Relaxed surfaces of Hf5B10Ta2PbTl (P3m1)

Miller indices refer to the conventional cell with roughly a = 3.1 Å, c = 27.8 Å. A slab's termination, or an adsorbate's site, needn't be the most stable one. Unless it was free, the lattice is the bulk crystal's, which may come from another functional.

A (0001) slab (10 B, 5 Hf, 1 Pb, 2 Ta and 1 Tl atoms), relaxed in r2SCAN with the first 15 atoms held:
19
Lattice="3.1459 0 0 -1.5729 2.7244 0 0 0 39.6471" pbc="T T F"
B 1.573 0.908 11.75
B 0 1.816 11.743
Hf 0 0 13.486
B 1.573 0.908 15.236
B 0 1.816 15.229
Hf 0 0 16.977
B 1.573 0.908 18.733
B 0 1.816 18.697
Ta 0 0 20.292
Ta 0 1.816 22.739
B 0 0 24.345
B 1.573 0.908 24.305
Hf 0 1.816 26.071
B 0 0 27.824
B 1.573 0.908 27.806
Tl 1.573 0.908 7.45
Hf 0 0 10.079
Hf 0 1.816 29.504
Pb 1.573 0.908 32.228

A (01-14) slab (50 B, 25 Hf, 5 Pb, 10 Ta and 5 Tl atoms), relaxed in r2SCAN with the first 29 atoms held:
95
Lattice="3.1459 0 0 0 29.9354 0 0 0 27.7115" pbc="T T F"
B 1.573 16.93 11.623
B 0 7.492 12.387
B 0 17.299 12.454
Hf 0 2.023 12.575
Hf 1.573 9.445 12.599
Hf 1.573 19.237 12.672
Tl 1.573 29.231 12.666
B 1.573 3.908 12.813
B 0 11.376 12.819
B 0 21.184 12.886
B 0 4.245 13.656
B 1.573 11.741 13.652
B 1.573 21.531 13.725
Pb 1.573 26.218 13.843
Hf 1.573 6.193 13.87
Ta 0 13.523 13.93
Ta 1.573 16.134 13.885
Hf 0 23.423 13.961
B 0 8.147 14.082
B 0 17.922 14.161
B 1.573 8.484 14.925
B 1.573 18.291 14.992
Hf 1.573 3.014 15.112
Hf 0 10.436 15.137
Tl 0 0.287 15.203
Hf 0 20.229 15.209
B 0 4.899 15.351
B 1.573 12.368 15.357
B 1.573 22.175 15.424
Tl 1.573 27.191 7.22
Hf 0 0.096 7.454
Hf 1.573 17.232 7.701
B 1.573 1.774 7.846
B 0 19.023 7.909
B 0 9.675 8.041
Pb 1.573 23.956 8.081
B 0 2.239 8.525
B 1.573 9.855 8.52
B 1.573 19.467 8.561
Hf 1.573 4.213 8.809
Hf 0 21.329 8.848
Ta 0 11.684 8.96
Ta 1.573 14.192 8.966
B 0 6.016 9.1
B 0 15.955 9.143
B 1.573 6.437 9.806
B 1.573 16.336 9.943
Hf 0 8.401 10.021
Tl 0 28.134 9.96
Hf 1.573 0.96 10.071
Hf 0 18.222 10.186
B 0 2.894 10.255
B 1.573 10.403 10.283
B 1.573 20.169 10.338
Pb 0 25.114 10.983
B 1.573 3.249 11.096
B 0 10.741 11.125
B 0 20.528 11.165
Hf 0 5.181 11.375
Ta 1.573 12.557 11.426
Ta 0 15.16 11.391
Hf 1.573 22.42 11.366
B 1.573 7.137 11.543
B 1.573 5.252 16.191
B 0 12.713 16.155
B 0 22.558 16.262
Hf 0 7.198 16.369
Ta 1.573 14.489 16.426
Ta 0 17.098 16.383
Hf 1.573 24.495 16.441
B 1.573 9.117 16.63
Pb 0 27.357 16.63
B 1.573 18.92 16.684
B 0 9.46 17.469
B 0 19.256 17.526
Hf 1.573 11.419 17.622
Hf 0 4.069 17.665
Hf 1.573 21.264 17.783
B 0 13.304 17.863
B 1.573 5.918 17.973
B 0 23.237 17.971
Tl 1.573 1.382 18.316
B 0 6.365 18.636
B 1.573 13.68 18.67
B 1.573 23.673 18.671
Ta 1.573 17.946 18.838
Hf 1.573 8.196 18.92
Ta 0 15.445 18.856
Hf 0 25.357 19.072
B 0 10.14 19.235
B 0 19.791 19.288
Pb 1.573 28.221 19.485
B 1.573 19.965 19.762
B 1.573 10.588 19.895
Hf 0 12.373 20.107

A (10-15) slab (50 B, 25 Hf, 5 Pb, 10 Ta and 5 Tl atoms), relaxed in r2SCAN with the first 31 atoms held:
95
Lattice="3.1459 0 0 1.5729 31.0311 0 0 0 26.7873" pbc="T T F"
B 1.573 9.273 11.764
B 1.573 30.126 11.845
Ta 3.146 7.431 11.875
Pb 1.573 17.877 11.925
B 1.573 26.19 11.944
Hf 3.146 28.155 11.893
Ta 3.146 4.435 12.433
Hf 1.573 14.703 12.396
B 1.573 2.603 12.549
B 3.146 12.782 12.468
Hf 1.573 23.893 12.843
B 3.146 25.798 12.763
Hf 3.146 10.425 13.338
B 1.573 12.399 13.291
Tl 1.573 20.783 13.345
Hf 1.573 0.261 13.426
B 3.146 2.237 13.381
B 1.573 8.439 13.378
B 1.573 29.322 13.474
B 3.146 8.077 14.212
Ta 1.573 6.235 14.323
Hf 1.573 26.959 14.341
B 3.146 28.931 14.293
Pb 3.146 16.682 14.373
B 3.146 24.994 14.392
Hf 3.146 13.507 14.844
Ta 1.573 3.239 14.881
B 1.573 11.586 14.916
B 3.146 1.407 14.996
B 1.573 24.602 15.211
Hf 3.146 22.697 15.291
Hf 1.573 16.874 7.364
B 3.146 15.215 7.69
Tl 1.573 23.46 7.832
B 1.573 5.101 7.851
Hf 1.573 26.521 7.923
Ta 3.146 6.79 7.999
B 3.146 28.165 7.992
B 1.573 14.757 8.365
B 3.146 4.561 8.483
Hf 3.146 12.807 8.483
Hf 1.573 2.622 8.566
B 1.573 10.956 8.595
B 3.146 0.826 8.695
Pb 3.146 19.154 8.831
B 3.146 10.475 9.179
B 1.573 0.326 9.337
Hf 1.573 29.394 9.371
Ta 1.573 8.716 9.473
B 3.146 27.431 9.567
B 1.573 13.995 10.013
Hf 3.146 15.949 9.962
B 3.146 3.746 10.116
Ta 1.573 5.57 10.155
B 1.573 27.01 10.336
Hf 3.146 25.108 10.361
Tl 3.146 21.992 10.591
B 3.146 13.592 10.824
B 1.573 3.358 10.942
Hf 1.573 11.644 10.946
Hf 3.146 1.436 11.031
B 3.146 9.665 10.965
B 3.146 30.518 11.011
Hf 1.573 9.238 15.725
B 3.146 11.198 15.744
B 1.573 1.009 15.795
B 3.146 7.313 15.813
Hf 1.573 30.078 15.815
B 3.146 28.143 15.938
Tl 3.146 19.532 16.105
Ta 3.146 5.103 16.603
B 1.573 6.926 16.64
Hf 3.146 25.788 16.748
B 1.573 23.839 16.838
B 1.573 27.744 16.752
Pb 1.573 15.334 17.123
Ta 3.146 1.959 17.283
B 3.146 10.338 17.425
Hf 1.573 12.204 17.352
B 1.573 0.197 17.586
B 3.146 23.491 17.637
Hf 1.573 21.609 17.967
B 1.573 9.856 18.064
Hf 3.146 8.039 18.185
B 1.573 30.734 18.168
B 1.573 6.107 18.276
Hf 3.146 28.889 18.287
B 1.573 26.923 18.446
Ta 1.573 3.881 18.764
B 3.146 5.57 18.909
Tl 1.573 18.057 18.919
B 3.146 26.441 19.077
B 3.146 22.768 19.222
Hf 1.573 24.59 19.258
Pb 3.146 13.734 19.718

A (01-14) slab (50 B, 25 Hf, 5 Pb, 10 Ta and 5 Tl atoms), relaxed in r2SCAN with the first 30 atoms held:
95
Lattice="3.1459 0 0 0 29.9354 0 0 0 27.5668" pbc="T T F"
B 1.573 7.155 11.544
B 1.573 16.93 11.623
B 0 7.492 12.387
B 0 17.299 12.454
Hf 0 2.023 12.575
Hf 1.573 9.445 12.599
Hf 1.573 19.237 12.672
Tl 1.573 29.231 12.666
B 1.573 3.908 12.813
B 0 11.376 12.819
B 0 21.184 12.886
B 0 4.245 13.656
B 1.573 11.741 13.652
B 1.573 21.531 13.725
Pb 1.573 26.218 13.843
Hf 1.573 6.193 13.87
Ta 0 13.523 13.93
Ta 1.573 16.134 13.885
Hf 0 23.423 13.961
B 0 8.147 14.082
B 0 17.922 14.161
B 1.573 8.484 14.925
B 1.573 18.291 14.992
Hf 1.573 3.014 15.112
Hf 0 10.436 15.137
Tl 0 0.287 15.203
Hf 0 20.229 15.209
B 0 4.899 15.351
B 1.573 12.368 15.357
B 1.573 22.175 15.424
Tl 1.573 27.213 7.231
Hf 0 0.124 7.438
Hf 1.573 7.578 7.62
Hf 1.573 17.198 7.703
B 1.573 1.825 7.818
B 0 9.38 7.836
B 0 18.996 7.903
Pb 1.573 23.942 8.085
B 0 2.269 8.504
B 1.573 9.824 8.458
B 1.573 19.442 8.552
Hf 1.573 4.193 8.816
Hf 0 21.305 8.841
Ta 0 11.539 8.941
B 0 6.175 8.979
Ta 1.573 14.13 8.979
B 0 15.907 9.14
B 1.573 6.51 9.82
B 1.573 16.301 9.942
Hf 1.573 0.97 10.046
Tl 0 28.143 9.965
Hf 0 8.435 10.102
Hf 0 18.198 10.182
B 0 2.887 10.258
B 1.573 10.392 10.3
B 1.573 20.154 10.334
Pb 0 25.107 10.985
B 1.573 3.253 11.088
B 0 10.733 11.128
B 0 20.515 11.161
Hf 0 5.202 11.312
Ta 1.573 12.523 11.39
Ta 0 15.154 11.408
Hf 1.573 22.406 11.359
B 1.573 5.23 16.183
B 0 12.731 16.174
B 0 22.558 16.26
Hf 0 7.182 16.367
Ta 1.573 14.529 16.375
Ta 0 17.106 16.369
Hf 1.573 24.492 16.443
B 1.573 9.114 16.641
Pb 0 27.354 16.628
B 1.573 18.928 16.675
B 0 9.443 17.484
B 0 19.262 17.521
Hf 0 4.005 17.64
Hf 1.573 11.445 17.703
Hf 1.573 21.269 17.785
B 1.573 5.845 17.939
B 0 13.355 17.889
B 0 23.237 17.974
Tl 1.573 1.33 18.296
B 0 6.256 18.609
B 1.573 13.816 18.57
B 1.573 23.673 18.674
Ta 0 15.436 18.848
Ta 1.573 17.962 18.81
Hf 1.573 8.049 18.911
Hf 0 25.358 19.072
B 0 10.073 19.268
B 0 19.793 19.283
Pb 1.573 28.208 19.489
B 1.573 10.251 19.731
B 1.573 19.972 19.757

A (01-13) slab (40 B, 20 Hf, 4 Pb, 8 Ta and 4 Tl atoms), relaxed in r2SCAN with the first 30 atoms held:
76
Lattice="3.1459 0 0 -1.5729 29.0547 0 0 0 25.4001" pbc="T T F"
B 0 10.394 10.764
B 1.573 19.867 10.826
B 1.573 6.776 10.879
Ta 1.573 12.145 11.197
Tl 0 27.903 11.31
Ta 0 14.749 11.38
Hf 0 1.573 11.457
B 0 7.038 11.748
B 0 20.14 11.693
B 1.573 16.507 11.811
B 1.573 3.43 11.859
Hf 1.573 8.965 12.13
Hf 1.573 22.004 12.092
Pb 0 24.799 12.22
B 0 10.87 12.517
B 0 3.692 12.729
B 0 16.801 12.671
Hf 1.573 5.614 13.112
Hf 1.573 18.713 13.057
B 1.573 11.161 13.379
B 0 20.634 13.441
B 0 7.542 13.493
Ta 0 12.911 13.812
Tl 1.573 28.669 13.924
Ta 1.573 15.516 13.995
Hf 1.573 2.339 14.072
B 1.573 20.906 14.307
B 1.573 7.805 14.362
B 0 17.273 14.426
B 0 4.196 14.474
B 0 2.271 7.603
Hf 1.573 4.071 7.877
Hf 1.573 17.173 7.933
B 1.573 9.782 8.287
B 0 18.949 8.299
B 0 5.852 8.353
Tl 1.573 27.078 8.515
Hf 1.573 0.892 8.644
Ta 0 11.322 8.65
Ta 1.573 13.95 8.955
B 1.573 19.329 8.987
B 1.573 6.242 9.057
B 0 15.736 9.212
Pb 1.573 23.884 9.191
B 0 2.71 9.287
Hf 0 8.225 9.411
Hf 0 21.154 9.473
B 1.573 10.094 9.965
B 1.573 2.943 10.125
B 1.573 16.051 10.073
Hf 0 4.856 10.541
Hf 0 17.921 10.492
Hf 0 9.718 14.693
Hf 0 22.824 14.663
B 1.573 11.586 15.094
Pb 1.573 25.645 15.124
B 1.573 4.493 15.288
B 1.573 17.531 15.293
Hf 0 19.5 15.712
Hf 0 6.397 15.808
B 0 11.845 15.917
B 1.573 21.436 16.067
B 1.573 8.348 16.187
Ta 1.573 13.526 16.468
Ta 0 16.079 16.46
Hf 0 3.271 16.748
B 0 21.803 16.809
B 0 8.736 16.876
B 1.573 4.93 16.963
Tl 1.573 0.501 17.088
B 1.573 17.89 17.087
Hf 1.573 10.522 17.362
Hf 1.573 23.415 17.388
B 0 12.328 17.569
B 0 18.032 17.561
Pb 0 26.25 17.983

A (01-13) slab (40 B, 20 Hf, 4 Pb, 8 Ta and 4 Tl atoms), relaxed in r2SCAN with the first 30 atoms held:
76
Lattice="3.1459 0 0 -1.5729 29.0547 0 0 0 25.1597" pbc="T T F"
Hf 1.573 4.081 10.709
Hf 1.573 17.18 10.654
B 1.573 9.628 10.976
B 0 19.101 11.038
B 0 6.009 11.09
Ta 0 11.379 11.409
Tl 1.573 27.136 11.521
Ta 1.573 13.983 11.592
Hf 1.573 0.807 11.669
B 1.573 19.373 11.904
B 1.573 6.272 11.959
B 0 15.741 12.023
B 0 2.664 12.071
Hf 0 8.198 12.341
Hf 0 21.238 12.304
Pb 1.573 24.033 12.431
B 1.573 10.103 12.729
B 1.573 2.926 12.94
B 1.573 16.035 12.883
Hf 0 4.847 13.323
Hf 0 17.947 13.269
B 0 10.394 13.59
B 1.573 6.776 13.704
B 1.573 19.867 13.652
Ta 1.573 12.145 14.023
Tl 0 27.903 14.136
Ta 0 14.749 14.206
Hf 0 1.573 14.283
B 0 20.14 14.519
B 0 7.038 14.574
B 1.573 1.507 7.801
B 1.573 8.864 7.839
B 1.573 14.577 7.821
Hf 0 16.378 8.024
Hf 0 3.305 8.073
B 0 9.018 8.311
B 1.573 5.128 8.544
B 1.573 18.234 8.5
Tl 0 26.322 8.725
Hf 0 0.125 8.852
Ta 1.573 10.824 8.948
Ta 0 13.376 8.922
B 0 18.592 9.18
B 0 5.476 9.267
Pb 0 23.139 9.404
B 1.573 1.942 9.489
B 1.573 15.054 9.474
Hf 1.573 7.398 9.682
Hf 1.573 20.404 9.693
B 0 9.368 10.104
B 0 2.172 10.33
B 0 15.311 10.3
B 1.573 16.516 14.581
B 1.573 3.439 14.667
Hf 1.573 8.988 14.907
Hf 1.573 22.041 14.876
B 0 10.856 15.333
Pb 0 24.879 15.344
B 0 16.81 15.409
B 0 3.731 15.494
Hf 1.573 5.645 16.024
Hf 1.573 18.677 15.971
B 1.573 11.17 16.193
B 0 20.654 16.301
B 0 7.597 16.391
Ta 0 12.958 16.448
Ta 1.573 15.588 16.724
Hf 1.573 2.514 16.953
B 1.573 21.055 17.024
B 1.573 7.99 17.099
B 0 17.123 17.089
B 0 4.172 17.171
Tl 1.573 28.789 17.28
Hf 0 9.726 17.472
Hf 0 22.654 17.599
Pb 1.573 25.489 18.209

A (10-12) slab (40 B, 20 Hf, 4 Pb, 8 Ta and 4 Tl atoms), relaxed in r2SCAN with the first 34 atoms held:
76
Lattice="3.1459 0 0 0 28.4088 0 0 0 28.5613" pbc="T T F"
B 1.573 13.137 12.141
B 1.573 3.881 12.182
Hf 0 18.411 12.246
Ta 0 9.025 12.262
B 0 0.293 12.406
B 1.573 7.285 12.848
B 1.573 16.574 12.812
B 0 13.003 13.04
Hf 1.573 26.882 12.976
B 0 3.715 13.075
Hf 1.573 1.822 13.631
Ta 1.573 11.253 13.623
Pb 1.573 20.834 13.645
B 0 7.147 13.746
B 0 16.417 13.707
B 0 28.346 14.188
Hf 1.573 5.249 14.3
Hf 1.573 14.523 14.262
Tl 1.573 24.008 14.265
B 0 12.615 14.815
B 0 3.359 14.856
Ta 1.573 8.502 14.936
Hf 1.573 17.889 14.92
B 1.573 28.179 15.08
B 0 6.762 15.521
B 0 16.051 15.486
B 1.573 3.192 15.749
B 1.573 12.48 15.714
Hf 0 26.36 15.65
Hf 0 1.3 16.305
Ta 0 10.73 16.297
Pb 0 20.311 16.319
B 1.573 6.624 16.42
B 1.573 15.895 16.381
B 1.573 8.274 7.864
B 0 8.183 8.367
Hf 1.573 6.191 8.982
B 0 4.471 9.602
Hf 1.573 18.748 9.581
Ta 1.573 9.519 9.666
B 0 7.773 10.185
B 0 17.144 10.228
B 1.573 4.184 10.343
Pb 0 21.338 10.426
Hf 0 2.321 10.993
B 1.573 16.857 10.983
B 1.573 7.614 11.068
Ta 0 11.658 11.105
Tl 0 24.51 11.327
B 1.573 0.573 11.608
Hf 0 15.042 11.628
Hf 0 5.757 11.669
Hf 0 14 16.883
B 1.573 27.844 16.893
Hf 0 4.699 16.951
Tl 0 23.34 17.243
Ta 0 8.089 17.461
B 1.573 12.137 17.488
B 1.573 2.867 17.615
Hf 0 17.333 17.654
B 0 27.666 17.784
B 1.573 15.537 18.223
Hf 1.573 25.771 18.3
B 0 2.561 18.365
B 0 11.979 18.372
Ta 1.573 10.228 18.888
Hf 1.573 0.811 18.964
B 0 15.262 18.958
Pb 1.573 19.687 19.29
Hf 1.573 13.531 19.575
B 0 27.343 19.59
B 0 11.55 20.193
Tl 1.573 22.798 20.295
B 1.573 27.029 20.333
B 1.573 11.461 20.699
Hf 0 25.438 20.977

A (01-12) slab (40 B, 20 Hf, 4 Pb, 8 Ta and 4 Tl atoms), relaxed in r2SCAN with the first 35 atoms held:
76
Lattice="3.1459 0 0 0 28.4088 0 0 0 28.4805" pbc="T T F"
Pb 0 23.098 11.721
Hf 1.573 16.961 11.995
B 0 2.376 12.069
Ta 0 11.115 12.212
B 1.573 5.979 12.29
Ta 1.573 13.691 12.634
B 0 18.838 12.553
Hf 0 7.862 12.848
B 1.573 2.557 12.959
B 0 15.402 13.225
B 1.573 9.723 13.409
B 1.573 19.03 13.441
Hf 0 4.435 13.517
Tl 1.573 26.795 13.774
Hf 0 20.85 14.011
B 1.573 6.32 14.074
B 1.573 15.616 14.108
Hf 0 1.086 14.172
B 0 9.934 14.293
Pb 1.573 23.621 14.394
B 1.573 2.898 14.743
Hf 0 17.484 14.669
Ta 1.573 11.637 14.886
B 0 6.502 14.964
B 1.573 19.361 15.227
Ta 0 14.214 15.308
Hf 1.573 8.385 15.521
B 0 3.08 15.633
B 1.573 15.924 15.899
B 0 10.246 16.083
B 0 19.552 16.115
Hf 1.573 4.958 16.191
Tl 0 27.318 16.448
B 0 6.842 16.748
Hf 1.573 21.373 16.685
Hf 0 6.889 7.63
B 1.573 8.653 8.188
B 1.573 5.47 8.766
B 0 8.968 8.902
B 0 5.467 9.582
Ta 1.573 10.6 9.643
Ta 0 13.195 10.067
B 1.573 18.463 10.208
Hf 1.573 7.363 10.268
B 1.573 14.762 10.619
B 0 18.556 10.702
B 0 9.224 10.765
Hf 1.573 3.975 10.852
Tl 0 26.309 10.93
B 0 5.798 11.404
B 0 15.095 11.386
Hf 1.573 20.404 11.407
Hf 1.573 0.572 11.543
B 1.573 9.41 11.64
B 0 16.122 16.758
Hf 1.573 1.613 16.86
B 1.573 10.583 16.892
Hf 1.573 18.009 17.289
B 0 3.453 17.427
Ta 0 12.148 17.441
Pb 0 24.171 17.421
B 1.573 6.909 17.579
Ta 1.573 14.734 17.887
B 0 19.839 17.909
B 1.573 3.632 18.315
B 0 16.351 18.654
Hf 0 5.583 18.805
B 1.573 20.02 18.787
B 1.573 16.666 19.349
Hf 0 21.746 19.434
Hf 0 2.12 19.515
Tl 1.573 27.752 19.567
Hf 0 18.408 19.903
B 1.573 4.011 20.149
Pb 1.573 24.45 20.362
B 0 4.105 20.639

A (01-11) slab (40 B, 20 Hf, 4 Pb, 8 Ta and 4 Tl atoms), relaxed in r2SCAN with the first 40 atoms held:
76
Lattice="3.1459 0 0 -1.5729 28.0142 0 0 0 29.2289" pbc="T T F"
B 1.573 9.102 11.848
B 0 18.238 11.868
B 1.573 5.622 12.188
B 0 14.776 12.206
B 1.573 2.151 12.528
Ta 0 10.741 12.601
Hf 1.573 19.996 12.609
Hf 0 7.443 12.923
Hf 1.573 16.582 12.942
Tl 0 25.936 12.941
Hf 0 3.968 13.263
Ta 1.573 13.266 13.266
Pb 0 22.717 13.255
Hf 0 0.572 13.594
B 1.573 9.242 13.66
B 0 18.397 13.678
B 1.573 5.791 13.997
B 0 14.912 14.018
B 1.573 2.321 14.336
B 0 9.367 14.56
B 1.573 18.503 14.58
B 0 5.887 14.9
B 1.573 15.041 14.918
B 0 2.416 15.239
Ta 1.573 11.006 15.312
Hf 0 20.261 15.32
Hf 1.573 7.708 15.634
Hf 0 16.847 15.654
Tl 1.573 26.201 15.652
Hf 1.573 4.233 15.974
Ta 0 13.531 15.978
Pb 1.573 22.982 15.967
Hf 1.573 0.837 16.306
B 0 9.507 16.371
B 1.573 18.662 16.389
B 0 6.056 16.708
B 1.573 15.177 16.73
B 0 2.586 17.047
B 1.573 9.632 17.271
B 0 18.768 17.291
Hf 0 6.966 7.629
B 1.573 8.68 8.354
B 1.573 5.467 8.616
B 0 8.919 9.093
B 0 5.362 9.435
Ta 1.573 10.477 9.986
Hf 1.573 7.19 10.303
Hf 1.573 3.708 10.583
Ta 0 13.023 10.678
B 0 8.998 10.968
B 0 5.508 11.283
B 1.573 18.181 11.302
B 1.573 14.532 11.376
B 0 2.198 11.677
B 1.573 6.019 17.565
B 0 15.281 17.602
Ta 0 11.22 17.911
B 1.573 2.697 17.96
Hf 1.573 20.5 18.094
Hf 1.573 17.104 18.315
Hf 0 4.548 18.632
Ta 1.573 13.775 18.577
Tl 0 26.407 18.728
Hf 0 1.056 19.026
B 0 18.85 19.121
Pb 0 23.195 19.099
B 0 15.309 19.501
B 1.573 2.917 19.758
B 1.573 18.933 20.017
B 1.573 15.548 20.227
B 0 2.86 20.573
Hf 0 20.566 20.865
Hf 0 17.22 20.958
Hf 1.573 1.613 21.714
Tl 1.573 26.838 21.773
Pb 1.573 23.147 22.085
